Relaxed point defects in K2ZnTe2 (Ibam)

Each is one defect in a periodic cell, named by the atoms that it adds and removes. Nearby atoms may have rearranged, and its site needn't be the most stable one. Unless it was free, the lattice is the bulk crystal's, which may come from another functional.

Sb in place of one Te atom (K20SbTe19Zn10, charge +1), relaxed in r2SCAN+rVV10:
50
Lattice="3.6089 -6.9892 10.3251 3.6089 6.9892 10.3251 -10.8266 -6.9892 3.4417" pbc="T T T"
Zn -0.128 0.111 1.478
K -2.321 -1.943 3.416
Zn 0.02 0.047 5.048
Te -9.355 -8.25 6.645
K 2.339 -1.891 6.803
Te -1.322 -1.525 6.781
Te 1.409 1.514 6.82
Te -5.038 -5.452 6.856
K -1.325 -5.009 6.928
K -8.573 -4.811 6.898
K -4.875 -1.95 6.856
Zn 0.044 -0.025 8.543
Zn -3.643 -6.981 8.592
Te -5.002 -8.532 10.318
Te -2.296 -5.47 10.349
K -5.934 -5.133 10.319
K -2.194 -1.974 10.289
Te -5.703 -1.707 10.255
Te 1.423 -1.537 10.289
Te -1.304 1.505 10.277
K 2.32 1.883 10.283
Te 2.065 5.308 10.347
K 1.067 -5.017 10.484
Zn 0.069 0.001 12.02
Zn -3.635 -7.016 12.071
Zn -7.077 -0.61 12.146
Sb -6.172 -12.381 13.268
Te 2.158 -5.456 13.713
Te -1.359 -1.486 13.747
K -2.248 1.981 13.685
K -5.929 -8.888 13.788
Te -5.025 -5.488 13.787
K -1.363 -5.018 13.826
K -4.756 -2.059 13.754
K 2.265 -1.953 13.772
Te 1.436 1.54 13.763
Te -2.277 -8.496 13.861
Zn 0.019 0.049 15.478
Zn -3.652 -6.937 15.581
K -5.906 -4.807 17.14
K 1.357 -4.999 17.154
K -2.257 -1.916 17.182
Te 1.423 -1.462 17.207
Te -2.234 -5.421 17.298
K 4.866 -2.015 17.26
Te -5.109 -8.247 17.422
Zn -3.46 -6.969 19.101
K -1.048 -5.042 20.515
K 2.204 -1.982 20.667
Te -4.483 -5.339 21.264

Sb in place of one Te atom (K20SbTe19Zn10, charge +3), loosely relaxed in r2SCAN+rVV10:
50
Lattice="3.6089 -6.9892 10.3251 3.6089 6.9892 10.3251 -10.8266 -6.9892 3.4417" pbc="T T T"
Zn -0.143 -0.14 2.12
K -5.741 -4.995 3.429
K -2.399 -2 3.663
Zn 0.088 0.013 5.262
K -4.804 -2.059 6.687
Te -9.308 -8.464 6.873
Te -5.05 -5.541 6.872
K 2.317 -1.952 6.94
Te -1.298 -1.503 6.916
Te 1.465 1.538 6.934
K -1.381 -5.025 6.974
K -8.443 -4.944 7.071
Zn -3.679 -7.054 8.607
Zn 0.072 0.048 8.641
Te -5.536 -1.848 10.021
K -1.37 -8.894 10.34
Te -2.411 -5.462 10.337
K -2.109 -1.93 10.32
Te 1.523 -1.408 10.345
Te -5.044 -8.624 10.385
K -5.947 -5.228 10.353
Te -1.257 1.595 10.357
K 2.338 2.017 10.366
K 0.72 -4.644 10.936
Zn -3.675 -7.026 12.064
Zn 0.095 0.047 12.076
Sb -7.256 -12.166 12.647
Te -1.346 -1.5 13.735
K -5.896 -8.866 13.844
Te -2.251 -8.514 13.763
Te -5.036 -5.492 13.804
K -1.413 -5.016 13.84
K -4.778 -2.072 13.787
K 2.312 -1.882 13.824
Te 1.469 1.544 13.825
Te 2.292 -5.394 13.862
Zn -3.605 -6.997 15.506
Zn 0.027 -0.006 15.507
K -5.885 -4.997 17.138
K 4.847 -2.024 17.133
Te 5.873 1.48 17.083
Te -2.129 -5.535 17.189
K 1.396 -5.002 17.248
K -2.203 -2.033 17.198
Te 1.411 -1.516 17.243
Te -5.035 -8.454 17.256
Zn -3.408 -7.13 18.833
K -1.02 -5.05 20.375
Te 5.998 -0.744 20.486
Zn -3.08 -7.375 21.883

Sb in place of one Te atom (K20SbTe19Zn10, charge +2, atomic moments summing to 0.5 μB), loosely relaxed in r2SCAN+rVV10:
50
Lattice="3.6089 -6.9892 10.3251 3.6089 6.9892 10.3251 -10.8266 -6.9892 3.4417" pbc="T T T"
Zn -0.242 -0.306 1.969
K -5.763 -4.995 3.419
K -2.419 -2.057 3.604
Zn 0.067 0.014 5.191
Te -9.282 -8.413 6.862
Te -5.032 -5.502 6.891
K -1.4 -4.964 6.938
K -4.889 -2.004 6.873
K 2.35 -1.892 6.925
Te -1.365 -1.468 6.872
Te 1.455 1.516 6.91
K -8.485 -4.931 7.006
Zn -3.624 -7.022 8.607
Zn 0.062 -0.012 8.625
Te -4.975 -8.588 10.345
K -5.886 -5.087 10.347
K -2.204 -1.97 10.336
Te -5.717 -1.562 10.296
Te -1.227 1.561 10.345
Te 2.309 5.465 10.306
Te -2.316 -5.473 10.352
Te 1.385 -1.57 10.363
K 2.341 1.923 10.361
K 1.02 -5.121 10.484
Zn -3.632 -7.032 12.068
Zn 0.067 -0.014 12.08
Sb -6.837 -11.622 12.337
Te 2.292 -5.45 13.717
Te -2.257 -8.531 13.811
Te -4.991 -5.463 13.785
K -1.34 -5.002 13.782
K -4.838 -2.066 13.797
K 2.281 -1.95 13.812
Te -1.409 -1.475 13.782
Te 1.48 1.492 13.811
K -5.977 -8.704 13.892
Zn -3.6 -6.975 15.516
Zn 0.028 -0.001 15.514
Te -2.168 -5.489 17.195
K 1.421 -4.978 17.18
K -5.876 -4.931 17.151
K -2.204 -1.998 17.22
K 4.942 -2.01 17.217
Te 1.464 -1.485 17.233
Te 5.829 1.591 17.2
Te -5.04 -8.402 17.298
Zn -3.486 -7.016 18.932
K -0.911 -5.145 20.279
K 2.299 -1.943 20.673
Zn -3.391 -7.189 22.391
